Relaxed structures from a DFT study of an O dangling bond (backed by three Hf) near the interface of amorphous HfO2 on monolayer WS2

They can include metastable forms and reference structures, such as a clean host or a free molecule. Learned potentials proposed many of the starting structures, and made any amorphous part.

A reaction's end (H10Hf46O96S32W16), relaxed in r2SCAN+rVV10:
200
Lattice="12.6808 0 0 0 10.9819 0 0 0 19.6542" pbc="T T T"
S 7.632 1.352 1.544
S 9.236 4.081 1.549
S 12.408 4.086 1.548
S 1.31 6.837 1.536
S 7.642 6.834 1.546
S 10.82 6.829 1.517
S 2.896 9.602 1.545
S 12.407 9.598 1.514
S 1.302 1.352 1.556
S 4.46 1.356 1.559
S 10.814 1.355 1.57
S 2.882 4.09 1.573
S 6.047 4.089 1.552
S 4.453 6.86 1.577
S 6.045 9.599 1.565
S 9.212 9.622 1.567
W 2.879 0.439 3.127
W 6.049 0.442 3.123
W 9.212 0.448 3.123
W 12.402 0.424 3.113
W 1.3 3.176 3.135
W 4.471 3.181 3.129
W 7.639 3.183 3.107
W 10.821 3.19 3.125
W 2.884 5.925 3.125
W 6.058 5.926 3.115
W 9.228 5.925 3.092
W 12.405 5.926 3.099
W 1.306 8.67 3.091
W 4.469 8.684 3.128
W 7.63 8.668 3.106
W 10.824 8.666 3.07
S 10.805 6.843 4.638
S 9.236 9.558 4.631
S 12.403 9.561 4.64
S 1.282 1.335 4.685
S 10.801 1.348 4.678
S 4.465 1.351 4.694
S 7.627 1.363 4.687
S 2.894 4.1 4.699
S 6.065 4.103 4.678
S 9.224 4.108 4.673
S 12.4 4.117 4.683
S 1.301 6.848 4.673
S 4.479 6.844 4.682
S 7.65 6.841 4.665
S 2.873 9.582 4.682
S 6.061 9.588 4.693
H 9.013 10.11 6.706
H 11.226 7.446 7.012
O 2.487 2.058 7.237
H 9.003 3.412 7.166
O 12.047 2.586 7.346
O 11.885 10.672 7.281
H 6.274 5.429 7.438
O 12.113 7.524 7.385
O 9.136 10.794 7.376
Hf 10.709 1.207 7.565
O 1.581 4.774 7.618
O 6.69 6.301 7.558
O 3.628 6.627 7.64
O 5.316 3.885 7.797
O 4.301 9.8 7.823
O 8.928 2.821 7.935
O 1.898 9.787 7.973
Hf 3.094 0.532 8.326
O 5.166 1.101 8.266
Hf 3.582 4.733 8.279
O 11.002 4.99 8.347
Hf 1.029 2.864 8.352
Hf 12.643 9.298 8.419
O 7.562 8.972 8.488
Hf 0.092 5.829 8.574
Hf 3.245 8.229 8.643
Hf 6.582 2.604 8.666
Hf 5.975 10.209 8.846
O 1.288 7.519 9.069
O 7.492 0.685 9.262
O 1.028 1.12 9.304
Hf 7.198 7.035 9.267
O 9.112 6.439 9.429
O 10.696 8.848 9.425
Hf 9.094 10.058 9.422
O 10.461 0.723 9.463
O 2.971 3.206 9.593
O 7.464 4.424 9.57
Hf 9.597 4.405 9.618
O 5.292 8.085 9.578
O 0.581 4.267 9.909
O 3.697 5.56 10.164
O 3.159 0.192 10.326
O 0.434 9.711 10.371
O 5.944 2.555 10.533
O 12.174 6.549 10.456
O 11.114 3.195 10.585
O 3.055 8.3 10.771
O 5.782 10.566 10.779
O 8.434 8.538 10.866
O 8.551 2.668 11.021
Hf 10.203 7.353 10.959
O 6.501 6.236 11.11
Hf 1.152 0.538 11.2
Hf 0.869 7.94 11.183
Hf 10.304 1.576 11.338
Hf 4.619 6.976 11.301
O 8.873 10.932 11.33
Hf 7.097 1.072 11.422
O 10.24 5.339 11.396
Hf 2.94 4.009 11.453
Hf 6.852 4.177 11.575
Hf 12.187 4.675 11.643
Hf 4.029 10.193 11.859
O 1.503 5.444 11.97
O 1.781 2.321 12.093
O 11.626 8.273 12.141
O 12.032 0.774 12.223
O 4.891 4.269 12.29
O 5.234 8.602 12.506
O 2.068 10.255 12.489
Hf 8.25 9.303 12.773
O 4.535 0.667 13.022
O 9.274 7.4 13.021
O 1.52 7.895 13.033
O 6.868 2.448 13.054
O 8.194 4.705 13.074
O 3.762 6.548 13.144
O 7.12 10.882 13.169
O 9.794 1.717 13.32
O 12.299 3.596 13.379
O 9.928 9.843 13.564
O 2.787 4.043 13.686
O 12.194 6.174 13.689
Hf 1.78 6.082 13.996
Hf 1.328 2.613 14.143
Hf 11.057 7.963 14.084
Hf 11.156 0.386 14.177
O 6.041 5.98 14.225
Hf 8.546 3.04 14.313
Hf 5.001 7.748 14.341
Hf 5.897 0.939 14.415
Hf 8.078 6.319 14.449
O 7.188 8.335 14.429
Hf 1.6 9.473 14.375
Hf 4.646 4.501 14.452
O 12.254 9.624 14.539
O 1.732 0.569 14.661
O 3.556 9.11 14.819
O 4.805 2.534 15.13
Hf 11.57 4.797 15.212
O 10.018 6.205 15.185
O 0.95 4.574 15.333
O 12.446 1.771 15.362
O 1.349 7.552 15.368
O 10.193 3.283 15.489
O 3.45 5.869 15.483
O 7.559 1.758 15.55
O 7.842 4.566 15.552
O 5.716 10.319 15.597
O 10.17 0.543 15.862
O 10.042 8.709 15.926
O 2.292 2.621 16.099
O 5.215 7.817 16.413
O 12.028 6.483 16.511
Hf 6.97 8.952 16.544
O 5.314 4.537 16.576
O 7.884 7.027 16.585
O 1.661 9.697 16.631
Hf 1.31 0.753 16.713
Hf 3.835 9.528 16.847
Hf 11.243 2.097 17.07
Hf 4.264 2.466 17.095
O 11.853 4.07 17.19
Hf 10.258 7.136 17.189
O 3.346 0.569 17.293
Hf 1.257 3.99 17.303
Hf 0.903 7.722 17.261
O 12.122 0.165 17.437
Hf 7.238 5.06 17.371
Hf 10.372 10.154 17.412
O 8.119 10.368 17.371
Hf 7.805 1.493 17.512
Hf 3.831 5.986 17.466
O 3.064 7.927 17.834
O 5.835 1.524 17.894
O 1.7 5.903 17.886
O 11.812 8.52 17.876
O 0.603 2.227 18.037
O 7.818 3.384 18.132
O 3.294 3.983 18.057
O 5.492 9.748 18.094
O 9.777 1.286 18.234
O 9.2 5.628 18.22
H 5.626 10.712 18.239
O 5.661 5.958 18.574
O 9.566 8.542 18.632
H 9.598 4.863 18.654
H 7.157 7.863 18.724
H 6.737 8.476 18.87
H 8.65 8.637 18.902
H 5.764 6.462 19.388

A reaction's end (H10Hf46O96S32W16), relaxed in r2SCAN+rVV10:
200
Lattice="12.6808 0 0 0 10.9819 0 0 0 19.6542" pbc="T T T"
S 7.597 1.322 1.545
S 6.011 4.06 1.548
S 9.199 4.054 1.549
S 12.37 4.057 1.548
S 1.271 6.809 1.535
S 7.607 6.806 1.548
S 10.782 6.803 1.52
S 2.857 9.573 1.545
S 12.367 9.57 1.518
S 1.263 1.322 1.556
S 4.423 1.325 1.557
S 10.777 1.325 1.574
S 2.842 4.059 1.569
S 4.415 6.829 1.572
S 6.007 9.569 1.565
S 9.173 9.592 1.572
W 2.841 0.41 3.126
W 6.012 0.412 3.122
W 9.174 0.419 3.127
W 12.365 0.396 3.116
W 1.263 3.146 3.134
W 4.433 3.151 3.126
W 7.601 3.154 3.106
W 10.784 3.163 3.126
W 2.846 5.895 3.121
W 6.02 5.897 3.111
W 9.191 5.896 3.094
W 12.367 5.898 3.099
W 1.268 8.641 3.091
W 7.591 8.639 3.109
W 10.786 8.638 3.074
W 4.431 8.654 3.126
S 10.769 6.813 4.642
S 9.196 9.529 4.636
S 12.365 9.532 4.643
S 1.247 1.308 4.687
S 4.428 1.322 4.692
S 7.588 1.335 4.688
S 10.765 1.322 4.681
S 2.857 4.072 4.695
S 6.026 4.074 4.675
S 9.185 4.079 4.674
S 12.364 4.09 4.683
S 1.266 6.818 4.671
S 4.44 6.813 4.678
S 7.61 6.81 4.665
S 2.836 9.553 4.681
S 6.021 9.559 4.693
H 9.006 10.114 6.706
H 11.231 7.452 7.012
O 2.491 2.065 7.233
H 9.007 3.417 7.164
O 12.051 2.592 7.343
O 11.896 10.681 7.278
H 6.279 5.436 7.443
O 12.119 7.531 7.383
O 9.146 10.795 7.376
Hf 10.715 1.211 7.562
O 1.589 4.782 7.617
O 6.695 6.309 7.563
O 3.635 6.636 7.645
O 5.324 3.895 7.8
O 4.309 9.811 7.821
O 8.933 2.827 7.935
O 1.906 9.799 7.973
Hf 3.102 0.544 8.325
O 5.175 1.111 8.266
Hf 1.034 2.873 8.348
Hf 3.589 4.742 8.283
O 11.01 4.998 8.346
Hf 12.651 9.306 8.416
O 7.57 8.98 8.488
Hf 0.1 5.838 8.573
Hf 3.253 8.242 8.642
Hf 6.591 2.612 8.667
Hf 5.983 10.218 8.847
O 1.295 7.53 9.067
O 7.501 0.693 9.262
O 1.037 1.131 9.303
Hf 7.207 7.043 9.269
O 9.121 6.447 9.429
O 10.706 8.854 9.424
Hf 9.103 10.064 9.421
O 10.469 0.729 9.461
O 2.978 3.212 9.593
O 7.474 4.433 9.571
Hf 9.606 4.412 9.617
O 5.301 8.097 9.578
O 0.587 4.275 9.905
O 3.71 5.564 10.169
O 3.168 0.201 10.326
O 0.441 9.723 10.368
O 5.954 2.563 10.533
O 12.186 6.557 10.458
O 11.124 3.202 10.584
O 3.063 8.309 10.768
O 5.791 10.575 10.779
O 8.444 8.544 10.866
O 8.561 2.676 11.02
Hf 10.214 7.36 10.958
O 6.509 6.244 11.111
Hf 1.162 0.547 11.199
Hf 0.877 7.953 11.182
Hf 10.314 1.583 11.336
Hf 4.628 6.988 11.299
O 8.883 10.939 11.33
Hf 7.108 1.08 11.422
O 10.251 5.347 11.395
Hf 2.956 4.013 11.456
Hf 6.864 4.185 11.576
Hf 12.199 4.682 11.642
Hf 4.039 10.203 11.86
O 1.516 5.444 11.971
O 1.793 2.328 12.094
O 11.636 8.283 12.14
O 12.042 0.782 12.222
O 4.905 4.271 12.294
O 5.242 8.611 12.506
O 2.076 10.26 12.487
Hf 8.261 9.31 12.773
O 4.543 0.676 13.024
O 9.285 7.408 13.02
O 1.531 7.9 13.03
O 6.881 2.455 13.055
O 8.206 4.712 13.074
O 3.774 6.554 13.141
O 7.129 10.888 13.167
O 9.805 1.724 13.318
O 12.31 3.602 13.379
O 9.939 9.851 13.564
O 2.8 4.049 13.688
O 12.205 6.181 13.687
Hf 1.793 6.088 13.993
Hf 1.341 2.621 14.143
Hf 11.069 7.97 14.083
Hf 11.168 0.394 14.175
O 6.053 5.987 14.224
Hf 8.558 3.047 14.313
Hf 5.012 7.754 14.34
Hf 5.91 0.947 14.415
Hf 8.089 6.326 14.448
O 7.199 8.342 14.428
Hf 1.611 9.48 14.373
Hf 4.66 4.507 14.454
O 12.265 9.632 14.537
O 1.744 0.576 14.66
O 3.568 9.117 14.818
O 4.819 2.541 15.133
Hf 11.583 4.804 15.21
O 10.03 6.212 15.184
O 0.962 4.582 15.332
O 12.459 1.778 15.361
O 1.361 7.559 15.366
O 10.205 3.29 15.488
O 3.464 5.879 15.481
O 7.571 1.765 15.55
O 7.854 4.573 15.551
O 5.728 10.327 15.597
O 10.183 0.551 15.861
O 10.055 8.716 15.924
O 2.304 2.628 16.099
O 5.227 7.825 16.412
O 12.041 6.491 16.509
Hf 6.981 8.959 16.544
O 5.327 4.546 16.577
O 7.897 7.035 16.585
O 1.673 9.705 16.629
Hf 1.322 0.761 16.712
Hf 3.847 9.536 16.846
Hf 11.255 2.105 17.069
Hf 4.276 2.473 17.096
O 11.865 4.078 17.188
Hf 10.272 7.144 17.187
O 3.358 0.576 17.293
Hf 1.27 3.998 17.302
Hf 0.916 7.729 17.259
O 12.135 0.173 17.437
Hf 7.251 5.069 17.371
Hf 10.385 10.162 17.409
O 8.132 10.375 17.369
Hf 7.816 1.5 17.512
Hf 3.843 5.994 17.466
O 3.076 7.936 17.832
O 5.846 1.53 17.895
O 1.713 5.91 17.884
O 11.826 8.527 17.873
O 0.615 2.235 18.036
O 7.828 3.392 18.131
O 3.307 3.992 18.057
O 5.505 9.754 18.092
O 9.788 1.295 18.233
O 9.213 5.635 18.219
H 5.639 10.718 18.238
O 5.674 5.969 18.573
O 9.582 8.552 18.63
H 9.612 4.87 18.652
H 7.177 7.872 18.732
H 6.758 8.486 18.875
H 8.666 8.648 18.898
H 5.783 6.472 19.386

A reaction's end (H10Hf46O96S32W16), relaxed in r2SCAN+rVV10:
200
Lattice="12.6808 0 0 0 10.9819 0 0 0 19.6542" pbc="T T T"
S 7.587 1.35 1.543
S 6.002 4.086 1.545
S 12.36 4.082 1.548
S 1.262 6.835 1.533
S 7.594 6.832 1.543
S 10.77 6.823 1.528
S 2.846 9.598 1.541
S 12.358 9.598 1.519
S 1.253 1.348 1.555
S 4.413 1.35 1.553
S 10.768 1.354 1.574
S 2.833 4.085 1.567
S 9.188 4.08 1.55
S 4.407 6.852 1.565
S 5.997 9.593 1.558
S 9.158 9.623 1.568
W 2.832 0.435 3.123
W 6.002 0.436 3.118
W 9.166 0.447 3.125
W 12.356 0.423 3.117
W 1.253 3.172 3.134
W 4.424 3.177 3.122
W 7.59 3.18 3.106
W 10.773 3.19 3.127
W 2.838 5.922 3.118
W 6.009 5.923 3.108
W 9.175 5.921 3.096
W 12.361 5.923 3.099
W 1.258 8.666 3.09
W 4.421 8.678 3.12
W 7.579 8.664 3.103
W 10.775 8.668 3.077
S 10.758 6.839 4.64
S 9.182 9.556 4.632
S 12.357 9.558 4.643
S 1.239 1.333 4.686
S 4.42 1.347 4.688
S 10.755 1.347 4.682
S 7.577 1.359 4.686
S 2.849 4.097 4.693
S 6.014 4.101 4.673
S 9.173 4.105 4.675
S 12.356 4.116 4.684
S 1.258 6.844 4.67
S 4.431 6.84 4.674
S 7.596 6.838 4.664
S 2.828 9.578 4.677
S 6.01 9.584 4.688
H 9.007 10.117 6.71
H 11.227 7.446 7.022
O 2.492 2.055 7.228
H 9.011 3.416 7.168
O 12.055 2.59 7.341
O 11.897 10.68 7.279
H 6.284 5.434 7.446
O 12.12 7.527 7.381
O 9.148 10.797 7.379
Hf 10.717 1.212 7.568
O 1.594 4.778 7.615
O 6.697 6.308 7.565
O 3.641 6.633 7.644
O 5.327 3.889 7.799
O 4.312 9.805 7.824
O 8.94 2.824 7.937
O 1.909 9.791 7.972
Hf 3.103 0.536 8.324
O 5.175 1.107 8.267
Hf 1.04 2.868 8.345
Hf 3.595 4.739 8.283
O 11.011 4.998 8.345
Hf 12.653 9.302 8.413
O 7.57 8.98 8.49
Hf 0.104 5.833 8.573
Hf 3.259 8.234 8.647
Hf 6.592 2.607 8.671
Hf 5.984 10.217 8.852
O 1.3 7.524 9.066
O 7.502 0.691 9.265
O 1.042 1.126 9.301
Hf 7.206 7.045 9.272
O 9.12 6.444 9.429
O 10.706 8.851 9.422
Hf 9.103 10.063 9.425
O 10.472 0.726 9.465
O 2.98 3.206 9.588
O 7.476 4.427 9.571
Hf 9.608 4.411 9.617
O 5.301 8.092 9.586
O 0.587 4.27 9.902
O 3.717 5.558 10.168
O 3.17 0.192 10.326
O 0.442 9.717 10.363
O 5.952 2.559 10.537
O 12.191 6.553 10.457
O 11.123 3.2 10.584
O 3.066 8.297 10.776
O 5.79 10.579 10.784
O 8.445 8.543 10.868
O 8.56 2.672 11.024
Hf 10.213 7.357 10.955
O 6.515 6.242 11.114
Hf 1.164 0.539 11.195
Hf 0.882 7.95 11.178
Hf 10.314 1.583 11.339
Hf 4.629 6.974 11.314
O 8.883 10.936 11.333
Hf 7.109 1.078 11.43
O 10.254 5.344 11.393
Hf 2.964 4 11.455
Hf 6.865 4.182 11.575
Hf 12.204 4.68 11.642
Hf 4.041 10.194 11.862
O 1.531 5.43 11.969
O 1.8 2.316 12.091
O 11.639 8.281 12.135
O 12.044 0.775 12.218
O 4.908 4.287 12.294
O 5.26 8.611 12.497
O 2.074 10.248 12.483
Hf 8.262 9.303 12.78
O 4.542 0.657 13.04
O 9.289 7.402 13.016
O 1.526 7.887 13.028
O 6.875 2.449 13.059
O 8.204 4.705 13.072
O 3.784 6.567 13.168
O 7.135 10.885 13.175
O 9.806 1.716 13.32
O 12.313 3.585 13.372
O 9.945 9.84 13.562
O 2.813 4.031 13.683
O 12.208 6.161 13.659
Hf 1.809 6.078 13.994
Hf 1.349 2.608 14.14
Hf 11.081 7.956 14.071
Hf 11.174 0.381 14.166
O 6.051 5.988 14.238
Hf 8.552 3.04 14.312
Hf 5.047 7.779 14.345
Hf 5.91 0.922 14.432
Hf 8.087 6.321 14.446
O 7.208 8.335 14.436
Hf 1.617 9.465 14.37
Hf 4.666 4.499 14.466
O 12.271 9.617 14.536
O 1.745 0.563 14.659
O 3.574 9.115 14.812
O 4.824 2.53 15.141
Hf 11.59 4.784 15.183
O 10.034 6.194 15.162
O 0.964 4.564 15.32
O 12.462 1.768 15.358
O 1.389 7.548 15.364
O 10.205 3.28 15.484
O 3.444 5.822 15.503
O 7.565 1.765 15.555
O 7.852 4.565 15.551
O 5.731 10.295 15.607
O 10.189 0.544 15.851
O 10.069 8.712 15.924
O 2.305 2.615 16.1
O 12.053 6.502 16.45
O 5.217 7.805 16.418
O 5.334 4.533 16.598
O 7.908 7.018 16.568
Hf 6.983 8.938 16.612
O 1.669 9.691 16.629
Hf 1.317 0.746 16.709
Hf 3.843 9.523 16.844
Hf 11.254 2.099 17.059
Hf 4.273 2.463 17.102
Hf 10.278 7.115 17.145
O 11.864 4.081 17.174
O 3.353 0.564 17.293
Hf 1.269 3.989 17.293
Hf 0.919 7.713 17.258
O 8.138 10.399 17.313
O 12.124 0.148 17.431
Hf 7.258 5.075 17.374
Hf 10.362 10.161 17.396
Hf 7.809 1.506 17.516
Hf 3.847 5.983 17.473
O 3.071 7.922 17.835
O 5.843 1.522 17.905
O 1.701 5.898 17.887
O 11.823 8.471 17.932
O 0.6 2.226 18.025
O 7.834 3.396 18.137
O 3.303 3.981 18.065
O 5.489 9.739 18.1
O 9.788 1.286 18.226
O 9.245 5.619 18.212
H 5.627 10.7 18.255
H 9.643 4.831 18.599
O 5.688 5.993 18.572
O 9.461 8.518 18.559
H 7.536 8.161 18.775
H 6.804 8.351 18.823
H 5.849 6.594 19.306
H 10.008 8.337 19.335

A reaction's end (H10Hf46O96S32W16), relaxed in r2SCAN+rVV10:
200
Lattice="12.6808 0 0 0 10.9819 0 0 0 19.6542" pbc="T T T"
S 7.57 1.326 1.544
S 5.984 4.063 1.543
S 9.17 4.057 1.549
S 12.342 4.059 1.548
S 1.244 6.813 1.532
S 7.577 6.81 1.543
S 10.752 6.802 1.528
S 2.828 9.574 1.541
S 12.339 9.576 1.522
S 1.234 1.324 1.555
S 4.395 1.326 1.552
S 10.75 1.33 1.576
S 2.814 4.061 1.565
S 4.389 6.829 1.563
S 5.979 9.569 1.558
S 9.139 9.6 1.571
W 2.814 0.412 3.123
W 5.984 0.413 3.117
W 9.148 0.424 3.127
W 12.338 0.401 3.119
W 1.235 3.149 3.132
W 4.406 3.153 3.12
W 7.572 3.157 3.105
W 10.756 3.167 3.127
W 2.819 5.898 3.115
W 5.991 5.899 3.106
W 9.158 5.899 3.096
W 12.343 5.901 3.098
W 1.24 8.643 3.091
W 7.561 8.641 3.105
W 10.757 8.645 3.08
W 4.403 8.654 3.12
S 10.741 6.816 4.642
S 9.163 9.534 4.636
S 12.339 9.536 4.645
S 1.223 1.311 4.687
S 4.402 1.324 4.687
S 7.558 1.337 4.686
S 10.738 1.327 4.683
S 2.832 4.074 4.691
S 5.995 4.078 4.671
S 9.155 4.082 4.675
S 12.339 4.094 4.683
S 1.241 6.82 4.67
S 4.412 6.815 4.672
S 7.578 6.814 4.664
S 2.811 9.554 4.677
S 5.991 9.561 4.688
H 9.004 10.119 6.709
H 11.227 7.451 7.023
O 2.491 2.06 7.226
H 9.012 3.42 7.166
O 12.056 2.594 7.34
O 11.902 10.686 7.277
H 6.285 5.439 7.448
O 12.12 7.532 7.38
O 9.151 10.799 7.378
Hf 10.719 1.215 7.565
O 1.596 4.784 7.614
O 6.697 6.314 7.567
O 3.643 6.64 7.645
O 5.33 3.896 7.8
O 4.315 9.812 7.823
O 8.94 2.829 7.936
O 1.911 9.798 7.972
Hf 3.105 0.544 8.323
O 5.177 1.114 8.266
Hf 1.041 2.874 8.343
Hf 3.597 4.745 8.284
O 11.013 5.004 8.343
Hf 12.655 9.307 8.412
O 7.572 8.986 8.49
Hf 0.106 5.839 8.572
Hf 3.261 8.242 8.646
Hf 6.595 2.614 8.671
Hf 5.986 10.224 8.852
O 1.302 7.53 9.064
O 7.505 0.697 9.264
O 1.044 1.133 9.3
Hf 7.208 7.051 9.273
O 9.123 6.45 9.429
O 10.708 8.857 9.421
Hf 9.106 10.068 9.425
O 10.474 0.731 9.463
O 2.982 3.212 9.587
O 7.479 4.433 9.571
Hf 9.611 4.417 9.616
O 5.304 8.099 9.586
O 0.589 4.276 9.9
O 3.721 5.563 10.169
O 3.173 0.198 10.325
O 0.445 9.724 10.362
O 5.955 2.566 10.537
O 12.194 6.559 10.457
O 11.127 3.206 10.583
O 3.068 8.303 10.775
O 5.793 10.586 10.783
O 8.447 8.549 10.868
O 8.563 2.678 11.023
Hf 10.217 7.363 10.955
O 6.517 6.249 11.114
Hf 1.167 0.545 11.195
Hf 0.884 7.956 11.178
Hf 10.317 1.588 11.337
Hf 4.632 6.982 11.313
O 8.886 10.942 11.332
Hf 7.112 1.084 11.43
O 10.258 5.35 11.392
Hf 2.969 4.005 11.455
Hf 6.868 4.188 11.575
Hf 12.208 4.686 11.641
Hf 4.044 10.201 11.862
O 1.534 5.434 11.968
O 1.803 2.322 12.091
O 11.642 8.288 12.134
O 12.047 0.781 12.217
O 4.912 4.291 12.294
O 5.262 8.618 12.496
O 2.078 10.254 12.482
Hf 8.266 9.31 12.78
O 4.546 0.665 13.039
O 9.293 7.408 13.016
O 1.53 7.894 13.027
O 6.879 2.455 13.059
O 8.207 4.711 13.072
O 3.788 6.573 13.167
O 7.138 10.891 13.175
O 9.81 1.723 13.319
O 12.317 3.591 13.371
O 9.949 9.847 13.562
O 2.817 4.037 13.683
O 12.212 6.168 13.657
Hf 1.812 6.085 13.993
Hf 1.353 2.615 14.139
Hf 11.085 7.963 14.07
Hf 11.178 0.388 14.165
O 6.055 5.994 14.237
Hf 8.556 3.046 14.312
Hf 5.051 7.785 14.344
Hf 5.914 0.929 14.431
Hf 8.092 6.327 14.445
O 7.212 8.341 14.435
Hf 1.621 9.472 14.369
Hf 4.67 4.506 14.466
O 12.275 9.624 14.534
O 1.75 0.57 14.659
O 3.578 9.122 14.811
O 4.829 2.537 15.142
Hf 11.594 4.791 15.182
O 10.038 6.201 15.162
O 0.968 4.571 15.319
O 12.466 1.775 15.357
O 1.393 7.554 15.362
O 10.21 3.286 15.483
O 3.448 5.828 15.502
O 7.569 1.771 15.554
O 7.857 4.571 15.551
O 5.735 10.302 15.607
O 10.193 0.551 15.85
O 10.074 8.718 15.923
O 2.31 2.622 16.099
O 12.058 6.508 16.448
O 5.221 7.812 16.417
O 5.339 4.54 16.597
O 7.913 7.025 16.568
Hf 6.987 8.945 16.612
O 1.673 9.698 16.628
Hf 1.321 0.753 16.709
Hf 3.848 9.529 16.843
Hf 11.258 2.106 17.058
Hf 4.277 2.47 17.102
Hf 10.283 7.122 17.144
O 11.868 4.088 17.173
O 3.357 0.571 17.293
Hf 1.274 3.996 17.293
Hf 0.924 7.72 17.257
O 8.143 10.405 17.313
O 12.129 0.155 17.43
Hf 7.262 5.082 17.373
Hf 10.367 10.167 17.394
Hf 7.813 1.512 17.515
Hf 3.851 5.989 17.473
O 3.075 7.929 17.834
O 5.846 1.528 17.905
O 1.705 5.905 17.887
O 11.829 8.477 17.93
O 0.604 2.233 18.025
O 7.836 3.402 18.137
O 3.307 3.987 18.065
O 5.494 9.745 18.1
O 9.792 1.294 18.224
O 9.249 5.625 18.211
H 5.632 10.706 18.255
H 9.649 4.837 18.598
O 5.693 6.001 18.571
O 9.469 8.525 18.559
H 7.545 8.169 18.777
H 6.813 8.357 18.825
H 5.856 6.602 19.305
H 10.02 8.345 19.333
